Relaxed structures from a DFT study of a Si dangling bond (backed by three N) near the interface of Si3N4 on the polar faces of Al0.25Ga0.75N

They can include metastable forms and reference structures, such as a clean host or a free molecule. Learned potentials proposed many of the starting structures, and made any amorphous part.

A periodic cell (Al20Ga55H20N146Si50, charge -1), relaxed in HSE06:
291
Lattice="11.4786 0 0 -0.4415 11.4701 0 -0.3003 -0.2072 23.7841" pbc="T T T"
H 7.273 10.309 0.023
N 10.197 1.197 0.473
N 0.038 6.631 0.538
N 9.172 4.408 0.673
N 6.99 1.968 0.816
N 3.825 2.709 0.834
N 0.747 3.522 0.842
N 6.059 5.025 0.795
N 10.556 9.677 0.83
N 4.3 11.076 0.772
N 8.298 7.362 0.921
N 5.233 8.043 0.933
N 2.115 8.899 0.851
N 1.631 0.412 0.973
N 3.085 5.806 1.005
N 7.465 10.413 1.008
Ga 8.737 2.504 1.228
Ga 10.128 7.85 1.325
Al 9.243 10.968 1.313
Ga 6.533 0.269 1.425
Ga 3.362 0.896 1.43
Al 0.4 1.679 1.353
Ga 5.692 3.212 1.358
Ga 10.94 4.87 1.388
Ga 7.798 5.555 1.419
Ga 1.776 7.051 1.382
Al 0.831 10.186 1.425
Ga 2.576 4.086 1.46
Al 4.763 6.262 1.457
Ga 6.978 8.619 1.539
Ga 3.897 9.327 1.489
N 9.221 10.934 3.236
N 0.351 1.754 3.275
N 8.789 2.513 3.252
N 10.959 4.844 3.308
N 10.095 7.838 3.293
N 0.853 10.072 3.335
N 6.522 0.196 3.377
N 3.488 0.95 3.384
N 5.655 3.311 3.356
N 2.569 4.046 3.413
N 7.823 5.542 3.364
N 4.817 6.328 3.392
N 1.722 7.114 3.383
N 3.89 9.32 3.423
N 6.944 8.609 3.454
Ga 1.682 0.445 3.907
Ga 10.09 1.241 3.935
Ga 6.99 2.012 3.912
Ga 9.195 4.285 3.941
Al 3.036 5.826 3.908
Ga 10.538 9.642 3.926
Ga 3.905 2.75 3.982
Ga 0.797 3.519 3.96
Al 6.083 5.047 3.959
Ga -0.043 6.605 3.99
Ga 8.322 7.332 3.968
Al 5.209 8.074 4.011
Al 2.134 8.852 3.998
Ga 7.448 10.428 3.965
Ga 4.339 11.139 4.031
N 2.992 5.839 5.848
N 1.69 0.457 5.889
N 10.093 1.223 5.894
N 6.985 1.953 5.898
N 3.89 2.745 5.931
N 0.769 3.541 5.921
N 9.248 4.296 5.9
N 6.104 5.038 5.856
N -0.038 6.555 5.944
N 8.331 7.356 5.912
N 5.188 8.128 5.896
N 2.16 8.85 5.902
N 10.53 9.647 5.882
N 7.42 10.451 5.922
N 4.364 11.126 5.987
Al 6.545 0.21 6.525
Ga 8.757 2.495 6.505
Ga 5.666 3.254 6.523
Ga 2.565 4.048 6.514
Al 10.977 4.798 6.519
Ga 7.868 5.553 6.489
Ga 4.77 6.315 6.504
Al 1.718 7.09 6.485
Ga 10.107 7.869 6.529
Ga 6.972 8.64 6.499
Al 3.891 9.362 6.521
Ga 0.827 10.144 6.542
Ga 9.206 10.913 6.539
Ga 3.449 0.961 6.558
Ga 0.381 1.734 6.55
N 6.535 0.213 8.434
N 10.989 4.787 8.418
N 7.824 5.55 8.43
N 1.723 7.092 8.379
N 6.944 8.623 8.448
N 3.92 9.326 8.413
N 3.42 0.997 8.524
N 0.414 1.697 8.525
N 8.755 2.499 8.452
N 5.629 3.28 8.487
N 2.608 4.004 8.48
N 4.824 6.312 8.471
N 10.102 7.907 8.474
N 0.842 10.187 8.518
N 9.209 10.911 8.494
Ga 9.196 4.307 9.024
Al 6.104 5.03 9.046
Ga -0.041 6.6 9.021
Ga 8.31 7.355 9.012
Al 5.22 8.085 9.024
Ga 10.085 1.233 9.104
Ga 6.978 1.997 9.086
Al 3.895 2.755 9.097
Ga 0.842 3.512 9.125
Ga 3.02 5.812 9.085
Ga 2.151 8.854 9.105
Ga 7.424 10.405 9.082
Ga 4.309 11.131 9.061
Al 1.714 0.449 9.162
Ga 10.556 9.69 9.188
N 9.194 4.312 10.949
N 6.126 4.998 10.942
N -0.019 6.639 10.946
N 8.341 7.377 10.922
N 5.21 8.083 10.913
N 10.066 1.293 11.048
N 3.901 2.763 10.998
N 2.963 5.84 11.034
N 7.428 10.409 11.047
N 4.265 11.044 11.003
N 1.683 0.447 11.084
N 7.037 1.979 11.059
N 0.819 3.494 11.124
N 2.176 8.804 11.074
N 10.555 9.751 11.209
Ga 10.967 4.863 11.523
Ga 6.463 0.167 11.593
Al 0.352 1.705 11.641
Al 8.785 2.578 11.573
Ga 5.667 3.226 11.626
Ga 7.859 5.617 11.581
Ga 4.782 6.27 11.555
Ga 10.095 7.896 11.602
Ga 6.982 8.592 11.563
Al 3.925 9.262 11.599
Ga 3.471 0.963 11.701
Al 1.667 7.07 11.674
Ga 2.604 4.056 11.78
Ga 9.129 11.025 11.754
Ga 0.941 10.114 11.866
H 0.238 1.506 13.219
H 3.684 1.113 13.28
N 6.1 0.035 13.427
N 8.947 2.946 13.378
N 10.798 5.198 13.45
N 6.977 8.273 13.449
N 8.078 5.765 13.495
N 5.011 6.106 13.451
N 1.388 7.156 13.545
N 9.986 7.809 13.493
N 4.055 8.688 13.551
N 5.573 3.142 13.731
N 2.95 4.285 13.654
N 9.025 0.005 13.805
N 1.572 9.829 13.812
H 6.544 3.399 13.94
H -0.016 4.534 13.875
Si 9.156 4.565 13.928
H 4.258 9.619 13.945
Si 8.391 7.408 14.01
Si 5.486 7.615 14.044
Si -0.218 6.839 14.116
Si 4.549 4.657 14.215
H 0.461 2.652 14.306
Si 2.381 8.344 14.317
H 9.322 10.984 14.358
Si 5.622 1.361 14.466
Si 6.959 11.2 14.49
Si 8.852 1.729 14.565
N 0.562 3.396 15.004
N 7.275 1.396 15.149
Si 2.18 3.915 15.126
Si 0.903 10.605 15.111
N 1.536 0.807 15.374
N 10.679 10.657 15.527
N 9.211 4.315 15.594
N 3.377 2.752 15.699
N 8.46 7.856 15.715
N 4.667 0.485 15.768
N 10.115 1.841 15.755
N 5.687 7.665 15.752
N 6.59 10.19 15.788
N 4.698 4.85 15.942
N -0.389 6.79 15.864
Si 10.626 3.461 16.026
N 2.808 8.046 16.004
Si -0.086 0.812 16.134
Si 3.032 1.192 16.139
H 9.041 5.099 16.208
N 1.947 5.263 16.25
Si 7.033 8.6 16.294
N 1.283 10.02 16.744
Si 4.539 3.36 16.837
Si 9.804 7.582 16.753
Si 4.373 7.933 16.753
Si 5.272 10.88 16.787
H 6.434 2.081 16.945
Si 0.493 5.755 17.008
Si 3.438 5.407 17.063
Si -0.366 10.203 17.149
Si 2.51 9.165 17.448
N 4.237 9.585 17.365
N 11.076 4.216 17.465
N 5.69 2.38 17.576
H 6.822 6.062 17.693
N 2.587 1.365 17.778
N 10.295 8.92 17.784
N -0.137 0.321 17.854
N 9.409 6.431 17.945
N 6.817 0.139 18.041
N 4.055 6.711 17.96
N 7.076 8.789 18.003
N 3.494 4.012 18.05
H 2.023 0.633 18.18
N 0.608 6.757 18.434
H 8.694 2.166 18.684
Si 7.934 5.992 18.656
Si 7.354 10.383 18.733
Si 2.712 2.727 18.801
Si 10.063 3.901 18.903
Si 5.85 1.312 19.031
N 9.665 2.219 18.968
N 8.365 4.43 19.189
Si 10.578 6.515 19.233
N 2.113 8.852 19.183
Si 10.369 0.69 19.272
N 8.976 10.684 19.339
Si 10.104 9.303 19.486
Si 6.509 8.136 19.569
Si 4.296 6.274 19.699
N 4.975 -0.097 19.818
Si 1.612 7.269 19.785
N 3.927 2.251 19.901
N 1.367 3.034 19.854
N 10.957 4.976 19.927
N 5.434 4.895 20.006
N 2.569 5.867 20.123
N 7.509 6.877 20.092
N 4.9 7.94 20.109
N 6.431 2.477 20.243
N 9.903 7.779 20.169
N 6.649 9.761 20.175
Si 7.138 4.049 20.33
N 2.146 0.327 20.357
N -0.023 9.899 20.426
Si 1.724 10.067 20.426
Si 1.155 4.665 20.48
Si 3.783 0.722 20.656
Si 4.924 3.368 20.65
Si 4.787 9.732 20.66
Si 1.135 1.6 20.917
H -0.381 10.711 20.942
N 10.995 0.936 20.992
Si 8.695 7.378 21.325
H 0.148 8.217 21.341
N 0.702 7.364 21.395
N 3.136 9.883 21.529
Si 7.269 10.1 21.771
N 8.379 0.286 22.011
N 7.37 4.339 22.015
N 0.782 4.828 22.19
N 9.559 6.041 22.213
N 8.223 8.762 22.172
N 4.06 0.943 22.332
H 7.567 0.855 22.269
N 4.454 3.664 22.258
N 5.535 10.155 22.258
Si 9.815 1.262 22.375
N 1.654 2.28 22.412
N 10.12 3.033 22.386
Si -0.165 6.238 22.492
Si 8.938 4.407 22.671
Si 5.608 5.079 22.74
Si 4.052 10.83 22.805
Si 3.424 2.429 22.893
Si 0.365 3.346 22.899
H 1.884 8.676 23.615
H 10.204 9.452 23.592
H 7.927 7.299 23.695
H 4.974 7.795 23.694

A periodic cell (Al40Ga110H41N292Si100, charge +1), relaxed in HSE06:
583
Lattice="11.0371 11.4701 0 -11.9201 11.4701 0 -0.3003 -0.2072 23.7841" pbc="T T T"
H 7.272 10.332 0.017
N 0.038 6.639 0.532
N -1.744 12.691 0.466
N 9.745 12.674 0.474
N -0.392 18.113 0.525
N -5.026 13.795 0.567
N -2.314 4.427 0.674
N -2.7 15.899 0.679
N 0.727 3.522 0.835
N 2.123 8.899 0.835
N -0.923 9.7 0.818
N -7.178 11.091 0.756
N 4.305 11.07 0.768
N 6.549 13.455 0.798
N 3.401 14.187 0.828
N 0.336 14.999 0.838
N -5.79 16.413 0.762
N 5.65 16.51 0.756
N 1.687 20.386 0.842
N -1.368 21.151 0.823
N 3.094 5.787 0.949
N -3.182 7.415 0.91
N 5.251 8.023 0.87
N -6.232 8.064 0.899
N -10.309 11.882 0.95
N 1.191 11.893 0.949
N -8.137 14.161 0.867
N -3.617 18.834 0.914
N 7.462 10.421 1.003
N -4.024 10.521 0.971
N 2.666 17.289 0.958
Ga -3.144 14.032 1.219
Ga 8.296 13.978 1.242
Ga -1.337 7.872 1.327
Al -2.22 10.995 1.319
Al 9.241 10.972 1.316
Ga -5.422 11.838 1.294
Ga -1.783 19.33 1.329
Al 0.385 1.679 1.36
Ga -0.541 4.885 1.391
Ga -3.649 5.603 1.433
Al 4.783 6.236 1.367
Ga 1.793 7.05 1.366
Al 0.841 10.194 1.415
Ga 6.093 11.75 1.423
Ga 2.923 12.365 1.429
Al -0.027 13.162 1.354
Ga 5.253 14.671 1.395
Ga -0.925 16.362 1.398
Ga -4.075 17.046 1.448
Al 4.33 17.753 1.446
Ga 1.356 18.533 1.371
Al 0.381 21.657 1.422
Ga 2.528 4.096 1.46
Ga 6.984 8.629 1.531
Ga -4.498 8.686 1.516
Ga -7.574 9.336 1.498
Ga 3.906 9.316 1.48
Ga -8.597 12.341 1.456
Ga 2.161 15.573 1.458
Ga -6.416 14.72 1.627
N -2.69 2.527 3.25
N 9.222 10.942 3.233
N -2.253 10.953 3.224
N -3.162 13.99 3.203
N 0.351 1.761 3.275
N -0.521 4.857 3.303
N 4.834 6.322 3.329
N -1.377 7.854 3.284
N 0.86 10.082 3.321
N -5.397 11.755 3.258
N -0.09 13.239 3.265
N -0.951 16.322 3.307
N -1.819 19.313 3.288
N 0.413 21.549 3.328
N 2.562 4.057 3.407
N -3.656 5.57 3.356
N -6.649 6.347 3.366
N 1.734 7.115 3.36
N 6.947 8.613 3.439
N -4.535 8.653 3.424
N -7.577 9.343 3.416
N 3.898 9.319 3.405
N 6.082 11.681 3.369
N -8.444 12.431 3.392
N 3.05 12.43 3.375
N 5.221 14.803 3.352
N 2.14 15.534 3.402
N -4.093 17.02 3.37
N 1.294 18.593 3.366
N -6.287 14.791 3.477
Ga -2.285 4.301 3.947
Al 3.046 5.835 3.905
Ga -0.932 9.655 3.926
Ga -4.037 10.473 3.929
Ga -10.254 11.915 3.93
Ga 1.245 11.922 3.912
Ga -1.825 12.725 3.927
Ga 9.646 12.718 3.942
Ga 6.554 13.49 3.926
Ga -2.714 15.768 3.943
Al 2.605 17.31 3.917
Ga -1.381 21.121 3.931
Ga 0.784 3.529 3.971
Ga -0.035 6.616 3.987
Ga -3.153 7.366 3.964
Al -6.26 8.094 4.005
Al 5.214 8.074 3.996
Al 2.139 8.857 3.988
Ga 7.447 10.437 3.966
Ga 4.342 11.144 4.027
Ga -7.127 11.167 4.012
Ga -4.916 13.492 3.975
Ga 3.466 14.23 3.986
Ga 0.371 15 3.965
Al 5.647 16.538 3.969
Al -5.83 16.561 4
Ga -0.472 18.088 3.994
Ga -3.589 18.821 3.978
Al 1.697 20.334 3.997
Ga -8.079 14.218 4.05
N 3.001 5.846 5.838
N 2.559 17.32 5.843
N -1.385 1.231 5.893
N 0.768 3.549 5.922
N -2.232 4.308 5.895
N -5.373 5.05 5.853
N -0.034 6.565 5.935
N -3.148 7.375 5.899
N -6.284 8.139 5.881
N 5.19 8.128 5.879
N -9.313 8.86 5.895
N 2.162 8.856 5.889
N -0.948 9.661 5.873
N -4.068 10.478 5.885
N 7.42 10.456 5.916
N -10.23 11.934 5.897
N 1.25 11.936 5.883
N -1.829 12.711 5.876
N -4.931 13.434 5.914
N 6.545 13.432 5.896
N 3.454 14.224 5.925
N 0.335 15.019 5.915
N -2.669 15.77 5.889
N -5.814 16.524 5.873
N -0.473 18.034 5.94
N -3.585 18.834 5.911
N -1.388 21.124 5.88
N -7.1 11.143 5.963
N 4.366 11.13 5.977
N -8.04 14.223 5.965
Ga -2.72 2.505 6.511
Ga 2.555 4.066 6.538
Al -0.503 4.809 6.523
Ga -3.608 5.569 6.491
Ga -6.704 6.328 6.51
Ga 4.767 6.33 6.524
Al 1.721 7.098 6.485
Ga -1.369 7.881 6.527
Ga 6.971 8.646 6.503
Ga -4.504 8.66 6.491
Al -7.581 9.373 6.514
Al 3.894 9.366 6.517
Ga 0.83 10.151 6.542
Ga -2.274 10.927 6.528
Ga 9.206 10.92 6.543
Al -5.374 11.688 6.543
Al 6.104 11.686 6.527
Ga -3.152 13.977 6.524
Ga -6.259 14.74 6.546
Ga 5.227 14.734 6.529
Ga 2.131 15.527 6.519
Al -0.935 16.276 6.52
Ga -4.043 17.034 6.503
Al 1.283 18.569 6.49
Ga -1.808 19.348 6.536
Ga 0.379 1.742 6.563
Ga -10.652 10.147 6.552
Ga -8.473 12.429 6.577
Ga 3.011 12.437 6.559
Ga -0.056 13.213 6.551
N -0.49 4.793 8.417
N -3.653 5.559 8.426
N 1.726 7.096 8.376
N -4.533 8.635 8.435
N 6.943 8.626 8.446
N -7.556 9.335 8.404
N 3.922 9.329 8.407
N -5.385 11.689 8.438
N 6.094 11.687 8.431
N -0.93 16.262 8.414
N -4.092 17.024 8.435
N 1.284 18.568 8.378
N 0.415 1.703 8.529
N -2.723 2.505 8.452
N 2.606 4.013 8.491
N -6.652 6.32 8.468
N 4.824 6.317 8.478
N -1.375 7.914 8.467
N -10.635 10.191 8.521
N 0.844 10.192 8.513
N -2.271 10.919 8.48
N 9.209 10.915 8.494
N -8.498 12.469 8.531
N 2.981 12.472 8.52
N -0.027 13.172 8.519
N -3.163 13.975 8.457
N -6.29 14.756 8.496
N 5.189 14.757 8.486
N 2.17 15.48 8.477
N -1.816 19.382 8.475
Ga -2.283 4.313 9.027
Al -5.373 5.036 9.046
Ga -0.04 6.606 9.023
Ga -3.167 7.364 9.011
Al -6.255 8.094 9.022
Al 5.221 8.092 9.033
Ga -2.719 15.784 9.034
Ga -0.48 18.074 9.026
Ga -3.608 18.832 9.02
Ga -1.394 1.237 9.11
Ga 0.838 3.518 9.136
Ga 3.018 5.819 9.098
Ga -9.324 8.859 9.108
Ga 2.154 8.858 9.106
Ga -4.051 10.411 9.086
Ga 7.424 10.409 9.085
Ga -7.169 11.133 9.072
Ga 4.31 11.134 9.062
Ga -1.832 12.706 9.107
Ga -4.94 13.472 9.098
Ga 6.538 13.47 9.089
Al -8.026 14.23 9.108
Al 3.456 14.229 9.099
Ga 0.402 14.987 9.127
Al -5.814 16.507 9.056
Ga 2.58 17.287 9.088
Ga -0.921 9.696 9.183
Al -10.206 11.924 9.171
Al 1.275 11.924 9.162
Ga -1.364 21.165 9.194
N -2.284 4.312 10.95
N -5.351 4.999 10.939
N -0.018 6.641 10.946
N -3.137 7.381 10.919
N -6.267 8.085 10.91
N 5.211 8.083 10.919
N -5.792 16.469 10.948
N -0.461 18.11 10.948
N -3.579 18.849 10.927
N 2.964 5.841 11.043
N -4.048 10.41 11.046
N 7.43 10.408 11.048
N -7.213 11.045 11.008
N 4.265 11.045 11.002
N -1.852 12.763 11.048
N -8.019 14.234 11.006
N 3.461 14.234 10.998
N -2.724 15.781 10.955
N 2.522 17.311 11.034
N -1.411 1.293 11.052
N 0.818 3.496 11.131
N -9.301 8.806 11.075
N 2.178 8.805 11.074
N -10.234 11.921 11.092
N 1.245 11.92 11.084
N -4.883 13.45 11.064
N 6.596 13.448 11.059
N 0.378 14.965 11.122
N -0.923 9.753 11.203
N -1.364 21.222 11.211
Ga -0.513 4.865 11.526
Ga -0.951 16.333 11.527
Al 0.351 1.707 11.649
Al -2.694 2.577 11.576
Ga -3.619 5.618 11.578
Ga -6.696 6.269 11.553
Ga 4.782 6.27 11.564
Ga -1.382 7.898 11.6
Ga -4.496 8.593 11.562
Ga 6.982 8.593 11.569
Al -7.553 9.261 11.6
Al 3.925 9.263 11.603
Ga -5.455 11.636 11.595
Ga 6.023 11.635 11.592
Al -0.087 13.177 11.643
Al -3.133 14.046 11.578
Ga -6.252 14.698 11.633
Ga 5.227 14.697 11.625
Ga -4.059 17.088 11.585
Ga -1.823 19.367 11.606
Al 1.667 7.071 11.677
Ga -8.446 12.435 11.708
Ga 3.034 12.435 11.7
Al 1.226 18.541 11.675
Ga 2.602 4.057 11.789
Ga -2.347 11.025 11.753
Ga 9.129 11.025 11.756
Ga 2.163 15.526 11.779
Ga -10.537 10.116 11.867
Ga 0.943 10.115 11.861
H 0.239 1.504 13.229
H -0.205 12.977 13.222
H -8.209 12.589 13.291
H 3.266 12.586 13.283
N -2.536 2.94 13.383
N -4.503 8.27 13.449
N -5.824 11.492 13.427
N 5.657 11.487 13.426
N -2.976 14.41 13.384
N -0.683 5.194 13.452
N -3.402 5.762 13.492
N -6.471 6.096 13.451
N 5.009 6.096 13.461
N 1.389 7.15 13.55
N -1.491 7.807 13.492
N 6.975 8.269 13.456
N -1.123 16.663 13.455
N -3.843 17.23 13.498
N 0.943 18.626 13.547
N -1.935 19.276 13.499
N -7.425 8.682 13.551
N 4.055 8.68 13.558
N 2.95 4.273 13.667
N -6.348 14.605 13.738
N 5.131 14.602 13.73
N 2.506 15.743 13.657
N -9.907 9.835 13.816
N 1.576 9.825 13.813
N -2.899 11.471 13.807
N 8.58 11.47 13.808
H -0.018 4.53 13.875
Si -2.327 4.56 13.928
H -7.217 9.615 13.941
H 4.26 9.613 13.949
H 6.101 14.857 13.943
Si -2.767 16.029 13.931
H -0.458 15.999 13.877
Si -3.086 7.403 14.002
Si -5.994 7.606 14.037
Si 5.485 7.607 14.047
H -5.378 14.859 13.951
Si -3.53 18.872 14.01
Si -0.218 6.834 14.113
Si -0.662 18.304 14.116
Si -7.37 16.117 14.223
Si 4.108 16.115 14.212
H 0.454 2.649 14.31
Si 2.382 8.338 14.318
H 0.007 14.115 14.306
Si 1.936 19.816 14.31
H -2.16 10.978 14.357
H 9.32 10.979 14.36
Si -4.522 11.191 14.488
Si 6.958 11.187 14.491
Si -6.309 12.821 14.457
Si 5.172 12.817 14.454
Si -3.077 13.192 14.568
Si 8.402 13.192 14.568
N 0.556 3.39 15.013
N 0.114 14.853 15.012
Si 2.175 3.903 15.133
Si -10.58 10.607 15.113
Si 0.904 10.6 15.107
Si 1.734 15.368 15.123
N -4.656 12.855 15.154
N 6.823 12.854 15.152
N -10.389 12.277 15.401
N 1.091 12.272 15.377
N -0.799 10.649 15.527
N -1.246 22.124 15.532
N -2.275 4.315 15.595
N -2.715 15.779 15.598
N -5.794 7.65 15.749
N -3.017 7.848 15.71
N -8.55 14.214 15.721
N 2.932 14.21 15.707
N -3.462 19.312 15.719
N -1.377 1.837 15.769
N 5.686 7.648 15.759
N -4.893 10.174 15.783
N 6.589 10.173 15.791
N -7.258 11.945 15.775
N 4.222 11.94 15.77
N -1.818 13.302 15.77
N -0.387 6.783 15.866
N 4.259 16.303 15.944
N -0.836 18.246 15.87
Si -0.862 3.459 16.026
N -8.673 8.045 16.001
N 2.809 8.037 16.013
Si -1.303 14.923 16.027
N -7.219 16.304 15.957
Si -0.097 0.808 16.143
Si -0.531 12.276 16.13
Si 2.588 12.648 16.142
H -2.441 5.104 16.202
Si -8.891 12.654 16.16
H -2.881 16.569 16.205
N 1.947 5.247 16.267
Si -4.446 8.583 16.282
Si 7.031 8.582 16.294
N 1.501 16.716 16.254
Si -1.674 7.578 16.744
Si -7.109 7.926 16.741
N -10.2 10.017 16.748
N 1.288 10.019 16.746
Si 4.374 7.924 16.757
Si -6.213 10.859 16.768
Si 5.269 10.863 16.777
Si 4.096 14.813 16.839
Si -2.123 19.038 16.753
H -5.513 13.521 16.925
H 5.974 13.522 16.925
Si -7.387 14.816 16.852
Si 0.489 5.748 17.009
Si 0.046 17.212 17.005
Si 3.441 5.395 17.068
Si -0.362 10.195 17.144
Si 2.996 16.86 17.051
Si -0.813 21.663 17.149
Si -8.973 9.157 17.437
Si 2.511 9.158 17.445
N -7.239 9.573 17.377
N 4.243 9.573 17.381
N -0.416 4.214 17.47
N -0.858 15.676 17.473
N -6.229 13.831 17.589
N 5.25 13.827 17.579
H -4.672 6.059 17.703
H -5.119 17.493 17.724
N -1.174 8.91 17.783
N -9.302 12.831 17.816
N 2.153 12.825 17.787
N -1.627 20.376 17.787
N -0.147 0.308 17.865
N -2.079 6.434 17.944
N -0.58 11.781 17.855
N 3.607 18.171 17.946
N 4.06 6.698 17.969
N -4.395 8.765 17.998
N 7.077 8.757 18.013
N -5.075 11.583 18.024
N 6.402 11.586 18.034
N -2.528 17.887 17.952
N 3.506 4.008 18.079
N 3.059 15.476 18.06
H -9.87 12.098 18.212
H 1.591 12.09 18.187
N 0.604 6.742 18.445
N 0.157 18.208 18.439
H -3.143 13.603 18.474
H 8.3 13.612 18.525
Si -3.548 5.997 18.652
Si -4.104 10.355 18.717
Si 7.362 10.353 18.733
Si -3.993 17.449 18.672
Si -9.25 14.215 18.817
Si 2.24 14.198 18.793
Si -1.419 3.889 18.906
Si -1.85 15.353 18.917
N -1.832 2.208 18.981
Si -6.005 12.735 18.995
Si 5.465 12.749 19.009
N -2.27 13.672 18.988
N -3.124 4.433 19.197
Si -0.913 6.517 19.228
N -9.376 8.841 19.172
N 2.114 8.84 19.185
N -3.562 15.894 19.245
Si -1.353 17.976 19.23
Si -1.121 0.681 19.276
N -2.498 10.669 19.338
Si -1.547 12.148 19.268
N 8.971 10.667 19.354
Si -1.365 9.297 19.479
Si -1.819 20.762 19.484
Si -4.978 8.127 19.558
Si 6.498 8.115 19.577
Si 4.277 6.265 19.694
Si 3.832 17.746 19.662
N 1.27 3.029 19.82
Si 1.607 7.26 19.788
N -6.955 11.425 19.808
N 4.546 11.401 19.815
N 0.87 14.501 19.825
Si 1.161 18.732 19.777
N -0.558 4.983 19.936
N -0.981 16.443 19.94
N 3.381 13.761 19.977
N 4.983 16.378 20.024
N 2.561 5.851 20.137
N -3.981 6.87 20.103
N -6.585 7.926 20.105
N 4.897 7.913 20.142
N -8.165 13.813 20.07
N -6.493 16.365 20.094
N 2.123 17.331 20.12
N -4.427 18.319 20.12
N -1.582 7.78 20.171
N 6.64 9.744 20.175
N -4.849 9.762 20.156
N -5.532 13.921 20.23
N 5.96 13.955 20.224
N -2.026 19.238 20.17
Si -4.372 4.055 20.29
Si -4.816 15.491 20.32
N -0.02 9.89 20.43
Si -9.772 10.053 20.409
Si 1.725 10.06 20.42
N -9.793 11.782 20.353
N 1.707 11.787 20.36
N -0.476 21.353 20.436
Si 1.109 4.657 20.468
Si 0.698 16.129 20.465
Si -6.708 9.73 20.63
Si 4.458 14.838 20.608
Si 4.786 9.735 20.656
Si -8.169 12.214 20.651
Si 3.34 12.2 20.654
Si -7.017 14.831 20.669
Si 1.118 1.597 20.902
H -0.378 10.699 20.949
Si 0.703 13.071 20.901
N -0.497 0.931 21.004
N -0.917 12.405 20.992
H -0.831 22.165 20.953
Si -2.789 7.386 21.318
H 0.153 8.222 21.345
Si -3.227 18.842 21.32
H -0.293 19.691 21.341
N 0.697 7.362 21.4
N 0.254 18.832 21.392
N -8.352 9.843 21.5
N 3.144 9.885 21.521
Si -4.228 10.096 21.751
Si 7.265 10.083 21.771
H -4.337 12.395 21.826
N -4.133 4.33 22.028
N 7.929 11.739 22.022
N -3.544 11.764 21.967
N -4.478 15.546 22.092
N 0.763 4.827 22.185
N -1.94 6.041 22.215
N 8.204 8.734 22.183
N -3.282 8.761 22.175
N -5.963 10.14 22.238
N 0.352 16.302 22.183
N -2.373 17.482 22.205
N 5.535 10.138 22.26
N -7.918 12.338 22.345
H 7.121 12.286 22.333
N 3.642 12.408 22.331
N 4.073 15.116 22.264
Si -1.676 1.252 22.376
N 1.66 2.298 22.398
N -1.381 3.034 22.382
H -6.019 6.147 22.385
Si -2.094 12.728 22.353
N 1.251 13.764 22.391
N -1.748 14.494 22.387
N -7.26 14.903 22.372
Si -0.173 6.243 22.491
Si -0.596 17.708 22.486
Si -2.528 4.413 22.684
Si -2.877 15.85 22.686
Si -7.464 10.773 22.781
Si 4.056 10.824 22.803
Si 5.322 16.228 22.784
Si 0.351 3.35 22.895
Si -8.528 13.808 22.92
Si 2.999 13.88 22.892
Si -0.027 14.819 22.899
Si -5.759 15.084 23.2
H 4.99 7.915 23.638
H 1.889 8.681 23.598
H -1.268 9.472 23.58
H 1.451 20.162 23.606
H -1.719 20.926 23.585
H -3.528 7.36 23.683
H -6.513 7.9 23.663
H -3.972 18.781 23.688
H -4.432 10.171 23.764
